Relaxed point defects in CuHg2AlS4 (I-4)

Each is one defect in a periodic cell, named by the atoms that it adds and removes. Nearby atoms may have rearranged, and its site needn't be the most stable one. Unless it was free, the lattice is the bulk crystal's, which may come from another functional.

One interstitial H atom (Al6Cu6HHg12S24, charge +1), relaxed in r2SCAN:
49
Lattice="2.8246 -8.4737 -5.4687 2.8246 8.4737 -5.4687 8.4737 -2.8246 5.4687" pbc="T T T"
Hg 5.587 -2.829 -8.19
Al 8.449 0.011 -8.182
Hg 5.632 2.811 -8.186
S 7.27 -4.24 -6.858
S 3.948 -1.383 -6.84
S 9.594 -1.392 -6.824
S 7.302 1.411 -6.835
S 3.964 4.247 -6.845
Cu 8.414 -2.815 -5.473
Hg 5.633 0.009 -5.506
Hg 5.659 5.579 -5.502
Cu 8.462 2.814 -5.443
Hg 5.757 -5.536 -5.251
Cu 13.777 -3.275 -5.068
S 7.047 -7.332 -4.074
S 4.199 -3.954 -4.08
S 9.848 -3.959 -4.092
S 7.001 -1.655 -4.099
S 12.642 -1.651 -4.073
S 4.215 1.678 -4.114
S 9.896 1.657 -4.092
S 7.031 3.965 -4.076
S 4.298 7.261 -4.082
Hg 2.982 -0.216 -2.956
Hg 8.438 0.006 -2.765
Hg 8.454 -5.622 -2.706
Al 5.637 -2.822 -2.722
Al 11.243 -2.816 -2.717
Al 5.608 2.823 -2.731
Al 11.284 2.814 -2.729
Hg 8.402 5.685 -2.747
S 1.369 1.632 -1.609
S 10.117 -7.069 -1.381
S 6.772 -4.229 -1.363
S 10.102 -1.407 -1.373
S 6.772 1.43 -1.386
S 10.107 4.24 -1.415
S 4.492 -1.444 -1.34
H 0.466 0.943 -0.834
Hg 8.424 -2.785 -0.057
Hg 8.371 2.888 -0.05
Hg 8.432 -8.457 -0.048
Cu 11.264 -5.637 -0.014
Cu 5.636 0.014 -0.001
Cu 11.261 0.014 -0.008
S 9.8 -4.495 1.33
S 9.827 1.231 1.294
S 7.041 -1.157 1.362
Al 8.404 0.112 2.621

One interstitial H atom (Al6Cu6HHg12S24, charge -1), loosely relaxed in r2SCAN:
49
Lattice="2.8246 -8.4737 -5.4687 2.8246 8.4737 -5.4687 8.4737 -2.8246 5.4687" pbc="T T T"
S 6.911 -1.121 -9.578
Hg 5.645 -2.809 -8.162
Hg 5.789 2.75 -8.077
S 7.511 1.257 -6.98
S 4.025 4.263 -6.86
S 7.346 -4.247 -6.837
S 4.004 -1.356 -6.772
S 9.642 -1.389 -6.58
Hg 5.792 0.088 -5.577
Cu 8.45 2.75 -5.524
Cu 2.863 2.848 -5.463
Hg 5.632 -5.602 -5.443
Cu 2.837 -2.786 -5.414
Hg 5.604 5.725 -5.411
Cu 8.464 -2.883 -5.344
S 7.112 -7.204 -4.133
S 7.039 -1.648 -4.062
S 4.291 1.65 -4.113
S 9.916 1.711 -4.074
S 7.035 3.924 -4.15
S 4.251 -3.958 -4.05
S 9.957 -4.01 -4.03
S 12.704 -1.617 -4.033
Al 5.949 -8.831 -2.986
Hg 8.509 0.008 -2.757
Hg 8.46 -5.617 -2.682
Al 5.651 -2.792 -2.704
Al 11.329 -2.805 -2.689
Hg 2.865 0.018 -2.739
Al 5.671 2.823 -2.744
Hg 8.302 5.725 -2.745
S 4.507 -1.394 -1.364
S 1.178 1.456 -1.368
S 6.855 1.454 -1.381
S 10.106 4.279 -1.428
S 10.177 -7.046 -1.348
S 6.8 -4.185 -1.329
S 10.149 -1.414 -1.345
Cu 11.208 -11.234 -0.04
Hg 8.455 -2.779 0.042
Cu 5.685 0.056 -0.008
Hg 8.527 2.859 -0.028
Hg 8.531 -8.409 0.052
S 9.864 -4.456 1.395
S 7.096 -1.113 1.401
S 9.897 1.178 1.383
H 4.022 -1.437 1.597
Al 8.497 0.03 2.745
Al 8.485 -5.621 2.765

One interstitial H atom (Al6Cu6HHg12S24, atomic moments summing to 0.7 μB), relaxed in r2SCAN:
49
Lattice="2.8246 -8.4737 -5.4687 2.8246 8.4737 -5.4687 8.4737 -2.8246 5.4687" pbc="T T T"
Hg 5.515 -2.729 -8.292
Hg 5.612 2.807 -8.169
S 7.06 -4.299 -6.915
S 9.654 -1.352 -6.865
S 7.315 1.393 -6.855
S 3.985 -1.36 -6.78
S 3.964 4.26 -6.837
Cu 8.675 -3.18 -5.735
Cu 2.819 -2.831 -5.459
Cu 8.466 2.815 -5.469
Hg 5.53 -5.724 -5.415
Hg 5.73 -0.032 -5.404
Hg 11.304 0.001 -5.448
Cu 2.868 2.794 -5.431
S 7.148 -1.824 -4.208
S 7.042 -7.327 -4.123
S 4.225 -3.997 -4.075
S 12.687 -1.685 -4.088
S 4.348 1.681 -4.092
S 9.893 1.66 -4.095
S 7.031 4.002 -4.146
S 4.267 7.305 -4.12
S 9.958 -4.064 -4.005
Al 5.643 -8.468 -2.751
Al 5.69 -2.852 -2.779
Hg 8.454 -0.08 -2.812
Hg 2.861 0.047 -2.806
Hg 8.448 -5.694 -2.701
Al 11.304 -2.813 -2.688
Al 11.288 2.828 -2.735
Al 5.694 2.923 -2.657
S 10.151 -7.097 -1.364
S 6.808 -4.231 -1.371
S 4.53 -1.43 -1.442
S 10.14 -1.406 -1.357
S 1.133 1.381 -1.409
S 6.815 1.379 -1.417
S 10.126 4.216 -1.382
H 6.747 4.359 -1.217
Hg 2.842 -2.798 -0.083
Hg 8.481 2.759 -0.074
Hg 8.481 -2.835 -0.013
Cu 5.651 -0.011 -0.021
Cu 11.281 5.633 0.002
S 9.867 -4.492 1.377
S 7.08 -1.16 1.352
S 9.865 1.128 1.359
Hg 5.645 -2.834 2.676
Al 8.468 -0.012 2.728

One interstitial Li atom (Al6Cu6Hg12LiS24, charge -1), loosely relaxed in r2SCAN:
49
Lattice="2.8246 -8.4737 -5.4687 2.8246 8.4737 -5.4687 8.4737 -2.8246 5.4687" pbc="T T T"
Hg 5.621 -2.835 -8.231
S 3.956 -1.428 -6.884
S 9.577 -1.414 -6.922
S 7.229 -4.365 -6.779
S 7.298 1.358 -6.848
S 4.013 4.263 -6.839
Cu 8.373 -2.809 -5.539
Hg 5.665 -0.072 -5.521
Cu 2.882 2.762 -5.519
Cu 2.831 8.419 -5.456
Cu 8.412 2.669 -5.369
Hg 5.475 -5.757 -5.317
Li 8.568 -5.57 -4.886
S 10.237 -3.767 -4.579
S 4.242 -3.914 -4.077
S 12.788 -1.643 -4.082
S 4.294 1.611 -4.133
S 9.95 1.586 -4.112
S 4.261 7.237 -4.104
S 7.033 -7.282 -4.036
S 7.03 -1.715 -4.044
S 6.985 3.919 -4.004
Al 5.629 -8.468 -2.782
Hg 2.845 -5.628 -2.763
Al 11.329 -2.855 -2.849
Hg 2.771 -0.02 -2.809
Hg 8.506 -0.04 -2.793
Al 5.595 2.766 -2.69
Al 5.558 -2.77 -2.644
Hg 8.83 -5.12 -2.193
S 10.21 4.2 -1.456
S 10.191 -1.468 -1.431
S 4.403 -1.288 -1.386
S 1.198 1.316 -1.385
S 6.814 1.421 -1.32
S 10.33 -7.339 -1.217
S 6.327 -3.994 -1.018
Hg 8.419 -2.874 -0.216
Hg 8.479 -8.583 -0.144
Cu 11.265 -5.649 -0.036
Hg 2.934 -2.86 -0.029
Hg 8.715 2.719 -0.017
Cu 5.623 0.012 0.079
S 9.84 -4.494 1.295
S 7.107 -1.181 1.36
S 9.936 1.036 1.391
Al 8.527 -5.68 2.68
Hg 5.673 -2.845 2.681
Al 8.503 -0.111 2.763

One interstitial Li atom (Al12Cu12Hg24LiS48, charge +1), relaxed in r2SCAN:
97
Lattice="-8.4737 -8.4737 -5.4687 8.4737 -8.4737 -5.4687 5.6491 -5.6491 10.9374" pbc="T T T"
Hg 0.002 -14.091 -8.204
S 1.663 -15.552 -6.859
S 3.952 -12.745 -6.865
S -1.66 -12.686 -6.832
Hg 5.665 -11.294 -5.783
Cu 2.82 -14.154 -5.463
Cu -2.82 -14.105 -5.457
Hg -5.614 -11.304 -5.496
Hg -0.011 -11.266 -5.485
Cu 2.861 -8.513 -5.426
Hg 0.105 -16.887 -5.334
S -1.408 -15.28 -4.087
S 4.259 -15.307 -4.102
S 1.38 -12.984 -4.121
S -7.009 -9.604 -4.123
S -1.382 -9.614 -4.083
S -4.244 -7.311 -4.107
S 1.421 -7.327 -4.082
S 7.054 -7.282 -4.102
S 6.996 -12.9 -4.042
S 4.323 -9.684 -4.047
Li 5.661 -11.288 -2.825
Hg -2.787 -5.675 -2.78
Hg 2.842 -16.966 -2.716
Al 5.65 -14.198 -2.724
Al -0.006 -14.123 -2.727
Hg -2.807 -11.288 -2.733
Hg 2.659 -11.294 -2.728
Hg 8.658 -11.27 -2.702
Al -5.622 -8.467 -2.733
Al 0.002 -8.447 -2.721
Al 5.668 -8.389 -2.716
Hg 2.806 -5.621 -2.735
S 4.5 -18.384 -1.364
S 1.164 -15.529 -1.386
S 6.832 -15.548 -1.366
S 4.474 -12.764 -1.379
S -1.148 -12.723 -1.37
S -4.484 -9.869 -1.371
S 6.849 -9.818 -1.371
S 4.481 -7.044 -1.36
S 1.153 -4.207 -1.354
S 1.146 -9.831 -1.327
S -1.148 -7.055 -1.346
Cu 5.671 -22.558 0.009
Hg 2.813 -19.756 -0.009
Cu 0.009 -16.952 -0.004
Cu 5.654 -16.958 0.002
Hg -2.81 -14.128 -0.004
Hg 8.466 -14.143 0.024
Cu -5.618 -11.3 0.01
Cu -0.006 -11.294 0.012
Cu 5.661 -11.295 -0.019
Hg -2.805 -8.488 -0.013
Hg 2.836 -8.439 0.036
Cu -0.026 -5.598 0.042
Hg 2.755 -14.175 0.093
S 1.434 -18.099 1.377
S 7.091 -18.105 1.365
S 4.241 -15.791 1.375
S 9.888 -15.803 1.379
S -4.191 -12.456 1.37
S 7.081 -12.456 1.367
S 1.43 -12.437 1.38
S 9.891 -10.177 1.388
S -1.422 -10.134 1.381
S 4.227 -10.143 1.358
S 1.42 -6.777 1.383
S 4.231 -4.479 1.385
Al 2.834 -16.946 2.734
Al 8.468 -16.944 2.726
Hg 0.007 -14.122 2.735
Hg 5.669 -14.119 2.742
Hg 11.281 -14.078 2.693
Al -2.812 -11.296 2.739
Al 2.846 -11.299 2.735
Al 8.472 -11.318 2.746
Hg 0.036 -8.491 2.728
Hg 5.648 -8.505 2.745
Al 2.848 -5.657 2.736
S 7.337 -15.551 4.106
S 1.686 -15.542 4.091
S -1.646 -12.683 4.095
S 4.001 -12.695 4.097
S 9.63 -12.71 4.117
S 1.695 -9.904 4.098
S 7.328 -9.91 4.099
S 4.002 -7.049 4.097
S 1.698 -4.288 4.141
Cu 2.84 -14.119 5.469
Hg 0.021 -11.285 5.459
Hg 5.674 -11.317 5.471
Cu 2.845 -8.476 5.47
S 4.275 -9.63 6.84
S 7.063 -7.312 6.834
Al 5.679 -8.472 8.189
S 4.547 -7.016 9.531

One interstitial Na atom (Al6Cu6Hg12NaS24, charge +1), relaxed in r2SCAN:
49
Lattice="2.8246 -8.4737 -5.4687 2.8246 8.4737 -5.4687 8.4737 -2.8246 5.4687" pbc="T T T"
Cu 5.697 0.014 -10.8
S 7.118 -1.166 -9.464
Hg 5.574 -2.879 -8.277
Hg 5.65 2.81 -8.182
Al 8.505 0.025 -8.123
S 7.301 -4.242 -6.831
S 4.01 -1.408 -6.83
S 7.333 1.424 -6.793
S 3.98 4.242 -6.817
S 9.621 -1.378 -6.736
Cu 2.887 -2.88 -5.497
Hg 5.656 -0.007 -5.513
Hg 5.756 -5.638 -5.377
Cu 8.491 -2.886 -5.417
Hg 5.582 5.638 -5.433
Cu 8.433 2.79 -5.339
S 9.991 -4.057 -4.138
S 4.276 -4.008 -4.057
S 7.01 -1.708 -4.082
S 12.682 -1.647 -4.071
S 4.259 1.664 -4.127
S 9.949 1.664 -4.06
S 7.023 3.995 -4.023
S 7.143 -7.263 -3.942
Hg 8.595 -0.157 -2.893
Hg 2.834 0.037 -2.78
Al 11.322 -2.858 -2.729
Al 5.59 -2.786 -2.679
Al 5.584 2.821 -2.718
Hg 8.27 -5.121 -2.63
S 10.312 4.383 -1.455
S 10.182 -7.069 -1.412
S 10.169 -1.457 -1.363
S 6.754 1.326 -1.417
S 4.409 -1.417 -1.34
S 1.277 1.37 -1.23
S 6.662 -4.086 -1.143
Hg 8.556 2.882 -0.918
Hg 8.56 -8.425 -0.073
Cu 11.26 0.012 0.022
Hg 8.575 -2.794 0.092
Cu 5.543 -0.126 0.074
S 9.957 -4.518 1.344
Na 7.137 1.704 1.299
S 7.171 -1.143 1.449
S 9.81 1.136 1.369
Hg 5.533 -2.658 2.65
Al 8.569 -5.64 2.719
Al 8.641 -0.071 2.899

One interstitial Na atom (Al6Cu6Hg12NaS24, charge -1), loosely relaxed in r2SCAN:
49
Lattice="2.8246 -8.4737 -5.4687 2.8246 8.4737 -5.4687 8.4737 -2.8246 5.4687" pbc="T T T"
Al 8.349 0.024 -8.284
Hg 5.57 -2.851 -8.21
S 9.517 -1.328 -6.946
S 7.283 1.407 -6.857
S 7.216 -4.34 -6.846
S 4.013 -1.391 -6.845
S 3.991 4.281 -6.849
Cu 8.334 -2.756 -5.598
Cu 14.055 -2.833 -5.461
Hg 11.274 -0.138 -5.514
Hg 5.704 -0.039 -5.511
Cu 2.881 2.774 -5.523
Hg 5.428 -5.763 -5.428
Cu 8.442 2.772 -5.433
Hg 5.671 5.642 -5.45
S 10.358 -3.59 -4.818
Na 8.506 -5.473 -4.624
S 6.896 -7.383 -4.161
S 4.252 -3.949 -4.107
S 7.052 -1.696 -4.059
S 4.278 1.618 -4.127
S 9.921 1.622 -4.129
S 7.007 3.951 -4.062
S 4.157 7.24 -4.117
S 12.747 -1.642 -4.011
Hg 2.813 -5.615 -2.771
Al 11.206 -2.927 -2.822
Hg 2.822 -0.058 -2.801
Hg 8.526 -0.017 -2.759
Al 5.618 -2.832 -2.696
Al 5.614 2.788 -2.733
Hg 8.398 5.603 -2.624
Hg 9.353 -4.796 -2.028
S 10.202 4.197 -1.473
S 4.434 -1.418 -1.403
S 10.157 -1.442 -1.394
S 1.145 1.285 -1.449
S 6.802 1.418 -1.361
S 10.23 -7.329 -1.251
S 6.619 -4.184 -1.292
Cu 11.293 -5.671 -0.034
Hg 8.309 -2.721 -0.036
Cu 5.589 -0.007 -0.015
Hg 8.677 2.725 0.012
S 9.839 -4.481 1.279
S 6.97 -1.15 1.41
S 9.891 1.031 1.377
Al 8.518 -5.67 2.657
Al 8.449 -0.099 2.747

One interstitial Na atom (Al6Cu6Hg12NaS24, atomic moments summing to 0.7 μB), relaxed in r2SCAN:
49
Lattice="2.8246 -8.4737 -5.4687 2.8246 8.4737 -5.4687 8.4737 -2.8246 5.4687" pbc="T T T"
Hg 5.569 -2.937 -8.271
Al 8.476 -0.033 -8.171
S 4.017 -1.401 -6.867
S 3.997 4.255 -6.851
S 7.285 -4.257 -6.818
S 9.617 -1.423 -6.792
S 7.333 1.39 -6.826
Cu 2.897 -2.856 -5.517
Hg 5.657 -0.019 -5.502
Cu 2.906 -8.462 -5.401
Cu 8.475 -2.879 -5.415
Cu 8.405 2.758 -5.355
Hg 5.63 5.633 -5.44
Hg 5.808 -5.667 -5.278
S 10.034 -4.01 -4.191
S 4.293 -3.985 -4.084
S 7.036 -1.69 -4.065
S 12.748 -1.635 -4.11
S 9.948 1.649 -4.101
S 4.27 1.681 -4.139
S 7.097 -7.379 -3.986
Na 9.766 -6.738 -4.025
S 7.001 3.971 -4.009
S 4.247 7.255 -4.026
Al 11.367 -2.843 -2.801
Hg 2.802 0.033 -2.819
Hg 8.534 -0.05 -2.809
Hg 2.857 -5.643 -2.736
Al 5.576 -2.756 -2.695
Al 5.59 2.804 -2.69
Hg 8.355 -5.212 -2.173
S 10.33 4.38 -1.527
S 4.367 -1.378 -1.399
S 10.203 -1.443 -1.423
S 6.806 1.391 -1.366
S 10.293 -7.201 -1.342
S 1.333 1.385 -1.264
S 6.46 -3.932 -1.015
Hg 8.529 3.095 -0.549
Hg 8.523 -8.477 -0.103
Hg 8.567 -2.793 -0.038
Cu 5.565 -0.133 0.004
Cu 11.272 0.022 -0.011
S 9.929 -4.517 1.291
S 9.78 1.148 1.311
S 7.184 -1.137 1.407
Hg 5.592 -2.699 2.612
Al 8.558 -5.652 2.676
Al 8.668 -0.116 2.844

One interstitial Be atom (Al6BeCu6Hg12S24, charge +2), loosely relaxed in r2SCAN:
49
Lattice="2.8246 -8.4737 -5.4687 2.8246 8.4737 -5.4687 8.4737 -2.8246 5.4687" pbc="T T T"
Al 8.465 -0.033 -8.187
Hg 6.108 -2.821 -8.123
S 4.034 -1.473 -6.977
S 7.283 1.391 -6.876
S 9.629 -1.449 -6.829
S 3.945 4.301 -6.839
S 7.368 -4.398 -6.712
Cu 2.847 -2.834 -5.51
Cu 8.39 2.841 -5.495
Hg 5.528 -5.72 -5.446
Cu 8.581 -2.966 -5.415
Hg 11.087 -0.094 -5.25
Hg 5.821 0.097 -5.238
S 4.273 7.342 -4.158
S 7.01 -7.398 -4.149
S 4.245 -3.984 -4.12
S 7.115 -1.748 -4.122
S 12.717 -1.619 -4.117
S 4.195 1.684 -4.125
S 9.845 1.734 -4.112
S 6.994 3.995 -4.101
S 10.066 -4.209 -3.913
Al 5.63 -2.81 -2.766
Hg 2.784 -0.029 -2.78
Al 5.634 2.793 -2.756
Hg 8.072 -5.704 -2.685
Hg 2.796 -5.578 -2.708
Be 11.323 -5.641 -2.708
Al 11.352 -2.757 -2.71
Hg 8.513 -0.049 -2.743
S 10.126 -6.981 -1.525
S 4.485 -1.397 -1.431
S 6.778 1.349 -1.422
S 1.134 1.408 -1.423
S 10.177 4.3 -1.435
S 6.746 -4.145 -1.314
S 10.185 -1.374 -1.34
Hg 8.48 2.833 -0.443
Hg 2.858 -2.814 -0.094
Cu 11.29 -11.271 -0.005
Hg 8.538 -2.82 -0.03
Cu 5.65 -0.045 -0.014
Cu 11.265 0.136 0.054
S 9.884 -4.51 1.309
S 7.097 -1.18 1.317
S 9.751 1.418 1.533
Hg 5.627 -2.79 2.635
Al 8.484 -5.618 2.693
Al 8.444 -0.032 2.706

One interstitial Be atom (Al6BeCu6Hg12S24), loosely relaxed in r2SCAN:
49
Lattice="2.8246 -8.4737 -5.4687 2.8246 8.4737 -5.4687 8.4737 -2.8246 5.4687" pbc="T T T"
Cu 5.641 -0.004 -10.923
Al 8.298 -0.137 -8.246
Hg 5.512 -2.953 -8.018
S 9.634 -1.342 -6.868
S 7.375 1.437 -6.913
S 4.014 4.305 -6.854
S 7.38 -4.239 -6.78
S 4.014 -1.282 -6.761
Cu 8.523 -2.757 -5.453
Hg 5.739 0.094 -5.476
Hg 5.774 -5.674 -5.398
Cu 2.905 2.911 -5.419
Hg 5.606 5.727 -5.402
Cu 2.937 -2.709 -5.326
S 4.408 -3.996 -4.121
S 10.011 -3.759 -4.052
S 7.123 -1.589 -4.089
S 12.766 -1.548 -4.113
S 4.315 1.715 -4.076
S 9.946 1.694 -4.12
S 7.054 4.009 -4.143
S 4.004 7.138 -4.011
Be 8.406 -7.787 -3.792
Hg 8.442 -5.734 -2.958
Hg 2.857 -5.553 -2.793
Al 5.778 -2.839 -2.777
Hg 8.55 0.066 -2.751
Al 11.429 -2.686 -2.72
Hg 2.86 0.093 -2.71
Al 5.695 2.879 -2.723
Hg 8.447 5.592 -2.7
S 4.461 -1.555 -1.524
S 6.858 -4.196 -1.352
S 1.186 1.393 -1.364
S 6.929 1.545 -1.373
S 10.122 4.233 -1.373
S 10.223 -1.321 -1.332
S 10.389 -7.064 -1.142
Cu 5.828 -0.149 -0.473
Hg 8.737 -3.03 -0.329
Hg 8.522 -8.368 -0.157
Cu 5.69 -5.639 -0.01
Hg 8.485 2.943 0.24
S 3.763 0.521 0.844
S 9.899 -4.433 1.432
S 9.856 1.127 1.401
S 6.889 -0.895 1.514
Al 8.475 -5.615 2.739
Al 8.505 0.046 2.865

One interstitial O atom (Al6Cu6Hg12OS24, charge -2), loosely relaxed in r2SCAN:
49
Lattice="2.8246 -8.4737 -5.4687 2.8246 8.4737 -5.4687 8.4737 -2.8246 5.4687" pbc="T T T"
Cu 5.614 0.001 -10.856
Al 8.438 -0.006 -8.173
Hg 5.508 -2.782 -8.135
Hg 5.615 2.769 -8.119
S 7.095 -4.23 -6.818
S 9.619 -1.334 -6.843
S 7.25 1.333 -6.819
S 3.915 4.186 -6.849
S 4.004 -1.318 -6.703
Cu 8.752 -3.104 -5.662
Hg 5.536 -5.677 -5.516
Hg 11.245 -0.024 -5.456
Cu 8.486 2.748 -5.52
Hg 5.532 5.643 -5.487
Cu 2.821 -2.832 -5.447
Cu 2.83 2.818 -5.321
Hg 5.633 0.07 -5.126
S 6.953 3.924 -4.333
S 7.05 -1.797 -4.154
S 6.974 -7.319 -4.1
S 9.872 1.655 -4.066
S 4.188 -4.026 -4.042
S 12.62 -1.689 -4.039
S 4.217 7.296 -4.049
S 9.889 -3.987 -3.877
S 4.323 1.824 -3.936
Hg 2.852 0.1 -2.855
Hg 8.441 -0.115 -2.755
Hg 8.442 5.422 -2.751
Hg 8.431 -5.698 -2.748
Al 5.613 -2.834 -2.737
Al 11.302 2.808 -2.722
Al 11.269 -2.819 -2.596
Al 6.023 3.108 -2.388
S 6.774 -4.221 -1.368
S 4.387 -1.48 -1.405
S 6.716 1.136 -1.406
S 1.078 1.378 -1.374
O 7.106 4.082 -1.374
S 10.117 -7.099 -1.328
S 10.129 -1.398 -1.258
S 10.266 4.163 -1.321
Hg 8.408 2.727 -0.076
Hg 8.406 -2.823 0.013
Cu 5.528 -0.123 0.064
S 9.852 -4.493 1.373
S 9.761 1.162 1.398
S 6.979 -1.234 1.46
Al 8.396 -0.032 2.766

One interstitial O atom (Al6Cu6Hg12OS24, charge +2, atomic moments summing to 1.7 μB), loosely relaxed in r2SCAN:
49
Lattice="2.8246 -8.4737 -5.4687 2.8246 8.4737 -5.4687 8.4737 -2.8246 5.4687" pbc="T T T"
Hg 5.707 -2.729 -8.103
S 7.316 -4.241 -6.859
S 9.622 -1.346 -6.856
S 7.312 1.433 -6.89
S 3.95 4.271 -6.868
S 4.002 -1.394 -6.817
Hg 5.636 -5.629 -5.487
Cu 8.498 -2.809 -5.501
Cu 14.056 -2.797 -5.461
Hg 5.7 0.047 -5.506
Cu 2.827 -2.821 -5.448
S 6.973 4.135 -4.278
S 4.222 1.664 -4.182
S 7.059 -7.301 -4.128
S 4.265 -3.968 -4.098
S 9.907 -3.977 -4.119
S 7.063 -1.649 -4.146
S 12.655 -1.62 -4.114
S 9.805 1.676 -4.087
S 4.223 7.354 -4.128
Al 5.547 2.993 -2.943
Al 5.639 -8.444 -2.776
Hg 2.801 -5.622 -2.765
Hg 8.476 -5.638 -2.752
Al 5.678 -2.8 -2.761
Hg 8.693 -0.243 -2.811
Hg 2.765 0.073 -2.794
Al 11.337 -2.851 -2.745
Al 11.243 2.826 -2.747
Hg 8.35 5.595 -2.715
O 6.665 1.952 -2.143
S 4.519 -1.328 -1.467
S 10.138 -7.049 -1.378
S 6.818 -4.207 -1.398
S 10.08 4.243 -1.393
S 10.22 -1.534 -1.304
S 1.154 1.421 -1.339
S 7.235 1.033 -1.001
Hg 2.751 -2.667 -0.169
Hg 8.445 -8.399 -0.036
Cu 5.611 -5.609 -0.017
Hg 8.471 -2.879 0.006
Cu 11.286 0.026 -0.006
Cu 5.673 -0.121 0.089
Hg 8.676 2.878 0.234
S 9.863 -4.512 1.394
S 7.123 -1.221 1.444
S 9.977 1.122 1.481
Al 8.493 0.004 2.778

One interstitial O atom (Al6Cu6Hg12OS24, charge -1, atomic moments summing to 0.9 μB), loosely relaxed in r2SCAN:
49
Lattice="2.8246 -8.4737 -5.4687 2.8246 8.4737 -5.4687 8.4737 -2.8246 5.4687" pbc="T T T"
Hg 5.45 -2.691 -8.24
Al 8.445 -0.005 -8.193
Hg 5.569 2.796 -8.106
S 6.922 -4.278 -6.88
S 9.604 -1.336 -6.825
S 7.279 1.369 -6.846
S 3.923 4.239 -6.802
S 3.993 -1.32 -6.682
Cu 8.553 -3.201 -5.636
Hg 5.484 -5.748 -5.399
Cu 14.067 -2.854 -5.418
Cu 2.806 -2.826 -5.418
Hg 11.271 -0.035 -5.443
Cu 2.863 2.806 -5.307
Hg 5.696 0.071 -5.233
S 6.998 3.932 -4.268
S 7.121 -1.841 -4.198
S 7.02 -7.342 -4.107
S 9.89 1.652 -4.078
S 4.247 7.291 -4.094
S 4.188 -4.022 -4.028
S 12.65 -1.696 -4.034
S 9.938 -4.02 -3.873
S 4.373 1.781 -3.949
Hg 2.859 0.095 -2.851
Al 5.667 -2.878 -2.756
Hg 8.496 -0.12 -2.773
Hg 8.454 -5.728 -2.704
Al 11.278 2.818 -2.704
Hg 8.365 5.478 -2.731
Al 11.288 -2.801 -2.583
Al 5.9 3.1 -2.407
S 6.82 -4.234 -1.363
S 4.484 -1.459 -1.446
S 6.794 1.188 -1.433
S 1.094 1.355 -1.377
S 10.135 -7.106 -1.311
O 6.83 4.14 -1.28
S 10.149 4.177 -1.336
S 10.14 -1.395 -1.249
Hg 2.817 -2.812 -0.057
Hg 8.384 2.732 -0.088
Cu 5.67 -5.705 -0.042
Hg 8.417 -2.808 0.049
Cu 5.617 -0.098 0.023
S 9.847 -4.486 1.409
S 9.79 1.153 1.4
S 7.003 -1.214 1.465
Al 8.428 -0.029 2.772

One interstitial O atom (Al6Cu6Hg12OS24, charge +1, atomic moments summing to 0.9 μB), loosely relaxed in r2SCAN:
49
Lattice="2.8246 -8.4737 -5.4687 2.8246 8.4737 -5.4687 8.4737 -2.8246 5.4687" pbc="T T T"
Al 8.436 -0.005 -8.207
Hg 5.596 2.831 -8.206
Hg 5.715 -2.772 -8.056
S 7.286 1.41 -6.867
S 7.322 -4.285 -6.816
S 4.006 -1.419 -6.789
S 9.61 -1.388 -6.843
S 3.921 4.256 -6.847
Hg 5.616 -5.664 -5.468
Cu 8.495 -2.847 -5.473
Hg 11.228 0.049 -5.47
Cu 2.823 2.817 -5.454
Cu 8.422 2.843 -5.489
Cu 2.817 -2.849 -5.429
Cu 14.03 -2.841 -5.443
Hg 5.7 0.02 -5.45
S 6.955 4.142 -4.302
S 7.027 -7.336 -4.092
S 4.256 -3.992 -4.07
S 9.923 -4.007 -4.102
S 7.067 -1.683 -4.107
S 12.643 -1.644 -4.097
S 4.238 1.644 -4.12
S 9.783 1.653 -4.071
S 4.201 7.322 -4.094
Al 5.577 2.997 -2.927
Hg 2.739 0.043 -2.766
Hg 8.475 -5.664 -2.745
Al 11.339 -2.878 -2.716
Al 5.667 -2.818 -2.735
Hg 8.668 -0.252 -2.722
Al 11.216 2.8 -2.735
Hg 8.354 5.576 -2.734
O 6.826 2.105 -2.14
S 10.123 -7.083 -1.353
S 6.809 -4.236 -1.384
S 4.505 -1.347 -1.443
S 10.066 4.214 -1.381
S 10.225 -1.575 -1.267
S 1.128 1.391 -1.309
S 7.232 1.068 -0.998
Hg 2.734 -2.666 -0.163
Hg 8.433 -2.891 0.041
Cu 5.647 -0.057 0.062
Hg 8.715 2.833 0.286
S 9.842 -4.536 1.405
S 7.092 -1.215 1.444
S 9.991 1.076 1.533
Al 8.47 -0.028 2.797
